Relaxed crystal structures

Cd3ZnSe4 (P-43m), relaxed in HSE06:
{"group": "P-43m", "cell": {"a": 6.033}, "sites": [["Cd", "3c", 0, 0.5, 0.5], ["Zn", "1a", 0, 0, 0], ["Se", "4e", 0.2385, 0.2385, 0.2385]]}

Mg4ZnSe5 (P21), relaxed in HSE06:
{"group": "P2_1", "cell": {"a": 7.26, "b": 6.775, "c": 11.075, "beta": 109.16}, "sites": [["Zn", "2a", 0.7318, 0, 0.7998], ["Mg", "2a", 0.9358, -0.0023, 0.1962], ["Mg", "2a", 0.1332, -0.001, 0.6024], ["Mg", "2a", 0.3315, -0.002, 0], ["Mg", "2a", 0.5342, -0.0021, 0.4014], ["Se", "2a", 0.73, 0.3658, 0.799], ["Se", "2a", 0.9449, 0.3791, 0.199], ["Se", "2a", 0.1314, 0.3793, 0.6017], ["Se", "2a", 0.3342, 0.3794, 0.0069], ["Se", "2a", 0.5272, 0.3792, 0.3938]]}

MgZnSe2 (I-42d), relaxed in HSE06:
{"group": "I-42d", "cell": {"a": 5.836, "c": 11.612}, "sites": [["Zn", "4a", 0, 0, 0], ["Mg", "4b", 0, 0, 0.5], ["Se", "8d", 0.2362, 0.25, 0.125]]}
